Relaxed structures: amorphous Ge24As15S32Te29

A learned potential made each cell by melting and quenching, and DFT then relaxed it at 0 K.

A cell of the glass, with its volume free (As14Ge23S31Te28), relaxed in r2SCAN+rVV10:
96
Lattice="14.1134 0 0 0 14.1134 0 0 0 14.1134" pbc="T T T"
Ge 2.091 12.856 0.174
S 11.396 9.396 0.335
Te 1.443 1.242 0.409
Ge 4.684 5.322 0.504
As 5.886 2.053 0.638
As 2.606 9.293 1.185
S 5.488 7.048 1.679
S 3.368 4.083 1.754
Ge 0.298 6.201 1.896
Te 0.185 8.849 2.049
Te 10.886 0.959 2.263
Te 9.166 7.394 2.449
Te 2.278 11.65 2.487
S 6.225 10.24 2.633
Ge 13.129 13.535 2.692
As 3.756 7.793 2.894
Te 7.122 1.823 3.01
Te 8.334 4.701 3.046
As 2.42 5.641 3.137
Ge 9.882 12.41 3.186
As 4.622 1.038 3.57
S 12.062 11.704 3.562
Te 12.738 5.411 3.721
As 7.24 8.755 3.972
As 11.047 8.172 4.144
Ge 4.51 10.481 4.258
Te 5.725 12.98 4.664
S 5.15 5.69 4.881
Te 13.608 0.846 5.043
Te 9.29 10.093 5.021
As 1.891 13.766 5.171
S 4.07 2.322 5.343
Te 9.543 0.014 5.433
Ge 7.304 5.231 5.396
Te 0.489 7.004 5.375
S 10.774 4.7 6.167
Ge 10.367 6.915 6.174
S 8.121 7.081 6.339
Te 1.7 11.497 6.5
Te 5.851 9.932 6.617
S 2.768 7.949 6.737
S 7.346 3.487 6.774
Ge 4.138 6.254 6.793
As 3.048 1.036 6.89
Ge 11.811 13.886 6.889
Ge 4.822 13.431 7.075
Te 11.992 10.684 7.228
S 13.947 3.42 7.325
As 8.213 12.541 7.306
S 2.898 4.438 7.441
Ge 0.826 5.399 7.403
As 3.93 11.293 7.893
Ge 11.874 3.919 7.997
S 6.73 0.005 8.081
Te 11.415 8.039 8.233
S 5.627 6.488 8.41
Te 10.865 1.67 8.66
Ge 6.754 4.532 8.673
S 8.792 5.332 9.414
Ge 11.531 11.608 9.605
Te 0.517 6.528 9.746
Te 9.254 12.868 9.728
Te 5.318 2.725 9.82
S 7.754 8.989 9.836
Ge 3.249 4.575 9.963
S 1.029 10.097 9.987
S 13.068 13.239 10.119
Te 12.191 5.284 10.223
S 3.866 8.404 10.204
Te 1.457 2.609 10.512
S 2.594 13.278 10.455
S 5.863 11.809 10.597
Ge 8.221 7.011 10.773
Ge 0.718 12.13 10.867
S 11.866 9.911 11.052
S 6.417 5.983 11.584
As 2.502 9.571 11.626
Ge 6.981 10.15 11.593
Ge 3.829 11.731 11.569
Ge 4.878 7.498 11.965
S 9.656 7.311 12.446
As 9.649 1.466 12.488
Te 3.25 2.147 12.569
Ge 10.252 9.477 12.57
S 8.662 11.023 12.816
S 3.359 6.285 13.057
S 0.562 11.672 13.092
Te 7.28 0.541 13.172
S 5.787 9.142 13.186
Te 12.645 2.623 13.422
Te 10.081 3.817 13.541
Te 13.804 5.858 13.541
Ge 13.456 8.721 13.499
S 4.21 12.544 13.608
As 11.396 0.327 13.864
S 6.426 4.057 13.899

A cell of the glass, with its volume free (As16Ge24S32Te29), relaxed in r2SCAN+rVV10:
101
Lattice="14.498 0 0 0 14.498 0 0 0 14.498" pbc="T T T"
Ge 12.458 5.786 0.111
Ge 3.045 13.406 0.165
As 8.608 4.79 0.295
As 3.846 5.305 0.401
Te 8.409 13.433 0.354
As 13.223 0.574 0.589
Te 10.998 3.645 0.599
Ge 12.37 9.084 0.597
As 4.42 9.244 0.641
Te 0.343 12.907 1.279
Te 7.183 2.83 1.37
S 7.895 9.608 1.406
S 11.37 10.898 1.453
S 13.927 6.155 1.788
Te 3.066 7.35 1.816
S 14.027 2.193 1.858
Ge 7.552 11.712 2.124
S 8.482 6.106 2.16
Te 4.634 14.361 2.204
S 3.577 10.653 2.272
As 13.898 8.3 2.368
Te 3.267 3.698 2.486
S 11.124 0.516 2.638
Ge 5.238 11.999 2.997
Ge 12.088 2.61 3.218
Ge 7.735 4.383 3.35
As 9.367 0.272 4.003
Te 1.536 13.971 4.047
Te 9.179 12.114 4.129
Te 1.594 5.029 4.192
Te 11.926 8.479 4.151
S 5.893 8.436 4.52
S 9.317 3.496 4.678
S 5.993 4.817 4.715
Te 12.565 6.121 5.376
S 8.949 7.109 5.405
S 12.272 12.75 5.436
Te 3.237 1.222 5.454
Ge 5.482 11.667 5.496
Ge 6.768 6.687 5.611
As 3.05 6.729 5.685
Ge 10.155 5.258 5.832
As 7.118 9.849 5.832
Ge 10.999 0.081 5.88
Ge 14.141 13.928 5.855
Te 12.982 1.765 6.191
S 1.208 7.972 6.209
Te 6.558 13.961 6.363
S 3.513 11.44 6.541
As 0.766 4.476 7.182
S 9.419 11.126 7.454
Te 1.653 2.013 7.553
As 3.063 5.259 7.716
S 6.068 6.762 7.729
Te 12.606 9.805 7.697
S 10.297 4.414 7.853
Te 0.787 12.82 7.911
Ge 8.524 13.125 7.949
S 10.084 0.189 7.971
Ge 6.138 9.012 7.95
Ge 1.828 8.551 8.283
Ge 3.855 10.005 8.264
S 6.567 1.905 8.847
Ge 11.953 5.865 8.805
As 5.652 14.334 9.071
S 2.744 6.78 9.332
As 10.671 10.527 9.293
Te 13.165 13.629 9.434
Te 14.075 4.101 9.464
Te 9.497 8.139 9.558
Te 14.271 9.069 9.779
S 7.408 13.107 9.88
As 7.383 9.585 9.991
S 3.865 11.293 10.163
S 2.314 0.299 10.447
Te 10.745 2.58 10.598
Ge 6.693 2.196 11.083
As 3.253 4.046 11.209
As 5.86 8.028 11.178
Ge 0.331 14.228 11.317
Te 10.957 5.225 11.359
S 5.344 0.544 11.817
Te 5.804 4.484 11.803
Ge 4.631 10.052 11.897
Ge 3.309 1.652 11.967
S 0.986 12.27 12.191
Te 8.913 1.626 12.338
Te 13.907 5.401 12.467
S 9.579 10.272 12.741
Te 13.939 1.64 12.783
As 2.355 5.557 12.94
S 11.899 12.907 12.946
S 6.088 11.377 13.047
S 6.958 7.78 13.129
S 13.597 9.643 13.306
S 3.001 9.581 13.364
Ge 13.81 11.838 13.587
Ge 7.595 9.848 13.698
Ge 10.349 11.817 14.163
Te 2.728 1.591 14.452
S 10.968 7.47 14.454

A cell of the glass, with its volume free (As14Ge24S32Te29), relaxed in r2SCAN+rVV10:
99
Lattice="14.3278 0 0 0 14.3278 0 0 0 14.3278" pbc="T T T"
S 11.32 7.098 0.036
Te 8.256 8.826 0.06
As 6.465 4.155 0.204
As 5.837 9.714 0.227
Te 13.489 10.297 0.351
Ge 13.678 12.871 0.456
S 0.349 1.778 1.074
S 2.859 4.473 1.284
S 8.014 12.995 1.263
Te 11.393 14.056 1.27
As 1.305 14.092 1.441
Ge 1.195 5.935 1.51
As 9.97 11.829 1.542
S 13.579 4.809 1.74
Te 4.926 1.369 1.86
Ge 6.638 11.345 1.889
Ge 11.975 6.376 2.034
S 4.802 8.579 1.977
S 4.666 12.261 2.439
Te 6.756 4.279 2.855
As 8.506 6.295 2.867
S 1.608 10.526 2.892
S 12.641 8.26 3.035
Ge 3.852 10.281 3.063
S 10.492 5.21 3.251
S 1.808 6.974 3.384
Te 9.437 1.938 3.534
S 0.378 13.775 3.503
S 7.56 10.423 3.713
Te 12.163 1.03 3.837
Ge 9.366 11.781 4.015
Te 3.546 2.815 4.401
Ge 14.164 7.396 4.419
Ge 0.592 4.145 4.629
As 2.272 13.482 4.748
Ge 8.576 14.076 4.753
As 8.183 7.338 5.122
Ge 1.675 10.39 5.124
Te 5.642 6.828 5.273
S 3.867 10.018 5.302
S 13.352 5.679 5.469
Te 6.114 0.174 5.557
Ge 2.055 1.3 5.943
S 0.253 8.916 6.002
Te 10.162 10.374 6.035
Te 13.894 2.168 6.241
Te 2.783 4.901 6.236
Ge 9.87 2.959 6.264
S 1.205 12.239 6.28
S 7.708 3.634 6.675
Ge 8.302 5.768 7.047
Te 9.743 0.166 7.106
As 5.74 8.327 7.451
Te 10.854 5.934 7.553
Te 11.987 11.956 7.625
Ge 7.234 13.873 7.808
S 6.768 11.682 7.907
Te 3.372 1.396 8.204
Te 3.212 8.049 8.163
As 2.306 3.747 8.61
Te 12.947 9.742 8.931
As 7.068 6.836 8.959
Te 14.31 13.958 9.014
Te 9.042 8.635 9.16
S 12.96 3.524 9.551
S 3.674 12.48 9.568
Te 6.53 0.998 9.827
Ge 11.1 4.664 9.778
Ge 7.534 10.671 9.768
Te 4.361 4.568 9.99
S 9.127 3.746 10.28
Te 0.709 6.723 10.259
Te 10.999 0.288 10.443
As 3.339 6.961 10.546
S 5.791 9.704 10.816
As 1.338 10.667 10.831
As 1.756 13.115 10.771
Ge 13.315 1.563 10.933
S 11.302 6.451 11.143
S 11.913 10.114 11.098
S 8.733 12.069 11.051
Ge 4.489 11.435 11.358
Ge 9.875 2.186 11.712
Ge 7.28 13.678 11.666
Ge 13.642 11.019 12.203
S 1.225 3.757 12.382
Ge 0.26 5.77 12.63
S 2.829 10.6 12.61
S 13.539 13.269 12.584
As 7.686 6.807 12.71
S 5.592 12.741 12.827
Ge 12.147 5.515 12.969
Te 8.118 1.178 13.337
Te 11.621 3.029 13.514
Te 5.232 6.317 13.528
Te 3.831 1.213 13.658
S 8.466 5.053 13.936
S 1.175 7.266 14.058
Ge 1.992 2.879 14.285

A cell of the glass, with its volume free (As16Ge24S32Te29), relaxed in r2SCAN+rVV10:
101
Lattice="14.487 0 0 0 14.487 0 0 0 14.487" pbc="T T T"
Ge 6.029 12.208 0.009
Te 10.725 10.398 0.32
Te 3.383 3.694 0.399
S 13.803 3.185 0.503
Te 2.72 9.511 0.608
S 1.55 0.138 0.729
As 13.259 10.641 0.982
As 14.127 8.286 1.494
Ge 9.113 2.808 1.703
S 7.501 4.329 1.879
S 4.847 12.165 1.916
S 12.674 14.172 1.891
As 6.182 8.719 1.975
Ge 8.154 0.561 2.118
Te 1.788 5.527 2.147
Te 8.783 8.161 2.337
Te 12.052 6.892 2.509
Ge 0.285 0.157 2.588
Ge 14.008 3.882 2.755
S 6.089 0.738 2.924
As 6.243 10.914 3.225
Te 11.061 3.089 3.412
S 9.476 13.818 3.425
Ge 11.386 0.505 3.51
Te 1.142 12.441 3.699
S 0.506 1.961 3.812
S 11.773 10.847 3.831
Te 0.702 8.693 3.896
Ge 7.409 4.96 4.031
Te 3.854 3.234 4.245
Te 4.994 5.801 4.225
As 9.19 6.633 4.412
Ge 6.017 1.906 4.84
Ge 13.103 7.432 4.824
Te 4.415 10.015 4.886
Ge 13.329 12.084 4.876
S 7.816 3.15 5.326
Ge 11.983 9.479 5.644
Te 12.307 14.278 5.817
As 7.898 8.144 5.857
S 6.467 13.03 5.98
Te 3.014 0.372 6.127
Te 13.573 5.503 6.436
S 13.525 10.78 6.694
As 5.582 0.439 6.828
As 9.155 0.312 7.042
Te 9.759 9.693 6.996
Ge 5.223 11.392 7.008
S 3.335 4.32 7.342
Te 7.402 6.266 7.583
Ge 2.599 2.269 7.937
S 2.375 10.985 8.012
S 6.681 10.019 8.201
Ge 11.729 6.394 8.272
S 9.507 12.977 8.27
Te 14.429 14.064 8.325
Te 10.5 2.183 8.367
Te 0.058 2.279 8.502
As 7.852 1.777 8.625
S 3.724 7.527 8.672
Ge 5.932 7.99 8.826
S 13.053 8.342 8.765
As 3.838 12.443 8.875
Ge 3.771 5.353 9.28
As 11.488 9.668 9.558
S 3.742 1.559 9.743
As 0.93 10.886 9.753
S 5.73 4.532 9.935
S 7.49 0.508 10.417
Te 12.647 4.845 10.398
Ge 9.354 13.741 10.359
Te 9.189 4.836 10.559
Te 1.327 13.309 10.656
S 2.261 4.882 10.864
S 10.366 8.308 10.93
As 4.675 11.065 10.861
S 6.438 8.02 11.008
Te 11.373 0.696 11.051
Ge 6.955 5.872 11.282
As 2.568 9.787 11.296
Ge 2.931 2.781 11.426
S 12.771 11.154 11.521
S 9.193 11.835 11.519
Ge 11.835 6.835 11.858
S 0.972 1.99 12.182
Te 14.221 7.709 12.358
Te 4.594 13.113 12.482
Ge 11.052 11.965 12.794
S 4.541 2.537 12.879
Ge 9.243 4.86 13.146
Ge 14.018 10.169 13.176
As 1.783 11.139 13.165
S 11.57 14.043 13.287
S 7.127 5.625 13.506
Te 3.689 7.365 13.708
S 10.806 6.342 13.805
S 9.688 2.832 14.012
As 1.735 5.612 14.014
Te 6.886 9.746 14.132
Te 7.779 14.103 14.247
Ge 1.175 2.185 14.415

A cell of the glass, with its volume free (As14Ge24S32Te29), relaxed in r2SCAN+rVV10:
99
Lattice="14.3765 0 0 0 14.3765 0 0 0 14.3765" pbc="T T T"
S 11.174 5.047 0.093
Te 1.466 14.177 0.243
S 6.065 0.166 0.343
Ge 2.906 11.989 0.305
Ge 6.453 2.359 0.507
Te 1.437 9.882 0.485
S 8.608 2.962 0.719
S 11.867 8.699 0.952
Te 8.163 10.457 1.313
S 14.136 3.288 1.438
Ge 10.777 10.601 1.443
Te 4.096 6.794 1.596
Ge 12.271 4.402 1.899
S 5.229 3.347 2.021
As 2.621 1.234 2.106
Ge 4.673 14.216 2.095
S 4.188 12.034 2.154
S 9.365 6.624 2.453
S 9.349 0.094 2.66
Te 13.075 13.939 2.687
Ge 9.178 2.365 2.778
Ge 11.341 7.589 2.815
S 12.998 6.129 3.103
S 11.18 3.135 3.404
Ge 11.736 10.857 3.711
Ge 5.854 2.335 3.937
As 7.819 7.345 3.943
Te 14.173 11.744 3.897
S 5.884 0.091 3.961
Ge 10.993 14.098 4.268
Te 2.099 0.207 4.52
S 7.909 3.061 4.481
Te 7.913 9.979 4.547
S 11.385 8.848 4.662
Te 4.928 5.81 4.784
Te 5.185 9.463 4.754
As 14.238 1.449 5.137
S 10.509 12.127 5.135
Te 3.837 3.284 5.222
Te 0.603 3.882 5.845
S 8.868 6.611 5.774
S 10.553 1.221 5.902
Te 1.737 9.084 5.89
As 12.48 4.374 6.486
As 2.251 6.693 6.83
S 7.825 13.374 6.758
Te 3.817 12.768 7.112
As 5.784 5.489 7.278
As 5.799 9.004 7.304
Te 14.11 14.209 7.314
As 7.545 7.181 7.542
Ge 11.829 0.928 7.739
Te 12.745 6.674 7.704
S 5.701 1.665 8.031
Ge 5.991 13.844 7.972
Te 1.083 10.534 8.133
Te 9.531 3.809 8.201
Te 11.866 10.448 8.174
As 3.408 1.593 8.262
As 4.256 7.192 8.279
As 12.031 3.208 8.66
Ge 8.532 12.475 8.681
As 0.734 6.935 8.824
Te 9.23 9.993 8.92
As 3.556 10.926 8.992
Te 3.613 3.976 9.464
Te 0.973 4.518 9.845
Te 10.57 13.932 9.756
S 6.73 12.971 9.927
As 12.516 12.157 10.032
S 6.981 4.964 10.401
Te 6.204 8.692 10.488
Ge 9.22 4.775 10.588
Te 3.155 0.729 10.751
Ge 3.005 12.509 10.845
Te 10.337 7.078 11.116
S 2.604 8.92 11.147
S 0.936 12.16 11.678
S 9.761 2.936 11.831
Ge 11.541 10.437 11.76
S 13.442 9.072 11.877
S 4.119 6.143 12.1
Ge 8.098 8.002 12.14
S 13.416 3.449 12.167
Ge 1.019 9.986 12.306
Ge 6.155 5.234 12.473
Ge 4.426 8.751 12.681
Te 4.672 11.824 12.763
S 5.854 3.041 12.874
Te 8.279 10.479 12.923
Ge 11.466 3.187 13.229
S 2.493 3.447 13.722
Ge 0.389 4.157 13.83
S 0.79 6.336 13.762
S 7.427 6.531 13.751
Ge 2.956 5.668 14.088
Te 11.821 12.204 14.056
S 11.777 1.18 14.162
Ge 9.863 14.295 14.321

A cell of the glass, with its volume free (As16Ge24S32Te29), relaxed in r2SCAN+rVV10:
101
Lattice="14.4252 0 0 0 14.4252 0 0 0 14.4252" pbc="T T T"
Ge 5.048 6.585 0.241
As 11.548 4.69 0.427
Ge 10.733 2.417 0.513
S 10.985 11.183 0.554
S 0.267 13.774 0.579
Ge 3.374 4.763 0.724
S 3.727 2.54 0.806
As 0.372 8.282 1.122
S 14.216 2.922 1.314
S 8.699 13.346 1.571
Te 4.365 8.53 1.827
Ge 11.338 7.674 1.947
As 9.883 5.606 2.015
As 13.121 13.467 2.186
As 13.78 11.025 2.331
Ge 10.652 10.024 2.448
Te 3.713 13.94 2.451
S 10.994 1.816 2.644
Te 2.253 5.384 2.935
As 3.335 2.121 3.017
Ge 9.272 0.416 3.074
Ge 0.788 1.935 3.089
Te 7.292 2.054 3.487
Te 6.612 6.043 3.453
Te 8.352 10.552 3.469
S 1.241 10.915 3.602
S 12.612 7.039 3.719
As 11.48 5.062 3.826
S 12.233 10.714 3.95
As 4.227 7.04 4.023
Ge 1.835 13.039 4.026
As 14.227 14.379 4.156
Te 14.256 3.701 4.926
S 9.992 13.862 4.929
Te 9.362 8.496 5.183
Te 6.228 0.373 5.38
Te 5.382 9.606 5.414
As 7.471 4.558 5.542
Te 12.208 2.021 5.949
Te 9.917 5.414 5.995
Te 3.258 12.671 6.217
Te 1.514 8.161 6.356
Te 3.885 4.534 6.504
Te 1.829 2.711 6.704
Ge 7.289 8.43 6.725
As 8.515 14.347 6.682
S 7.657 12.247 6.996
As 3.476 9.639 7.426
S 14.083 13.578 7.393
Te 6.757 6.036 7.621
Ge 2.716 6.447 7.934
S 12.951 5.283 8.016
Ge 12.054 3.21 8.237
Ge 1.629 12.974 8.217
Te 11.214 10.802 8.41
S 10.944 14.385 8.53
Ge 8.668 11.215 8.7
S 4.161 7.906 8.813
S 7.525 9.298 8.832
S 9.956 3.328 8.926
Ge 13.036 0.092 9.155
Te 5.88 2.831 9.198
Te 2.789 0.473 9.51
Te 1.259 10.726 9.513
S 13.507 2.227 9.622
S 10.112 7.023 9.604
Te 7.387 0.613 9.83
Te 1.427 5.276 9.877
Ge 12.143 6.16 9.906
Ge 11.205 8.928 10.166
S 13.265 8.045 10.335
Ge 10.03 1.425 10.374
S 4.825 11.161 10.385
S 8.413 12.221 10.707
S 13.611 13.452 11.038
Ge 2.859 11.179 11.502
Ge 1.195 14.362 11.474
S 12.278 4.701 11.599
Ge 3.33 5.034 11.641
Te 4.649 2.797 11.718
Ge 6.502 11.64 11.815
Te 8.632 3.716 11.998
Te 4.736 7.302 12.092
S 10.334 9.631 12.087
As 7.439 7.446 12.428
S 0.988 1.851 12.602
As 10.501 5.483 12.759
S 13.762 10.752 12.76
S 2.399 12.972 12.769
S 2.524 9.46 12.889
S 1.988 5.238 13.443
S 11.86 1.117 13.483
Te 5.978 13.534 13.457
Ge 12 9.702 13.606
Te 6.98 9.785 13.591
Ge 8.649 14.064 13.725
Ge 13.983 1.278 14.223
As 0.928 10.349 14.308
Te 8.139 2.362 14.406
S 7.305 6.378 14.423
As 12.818 7.564 14.386
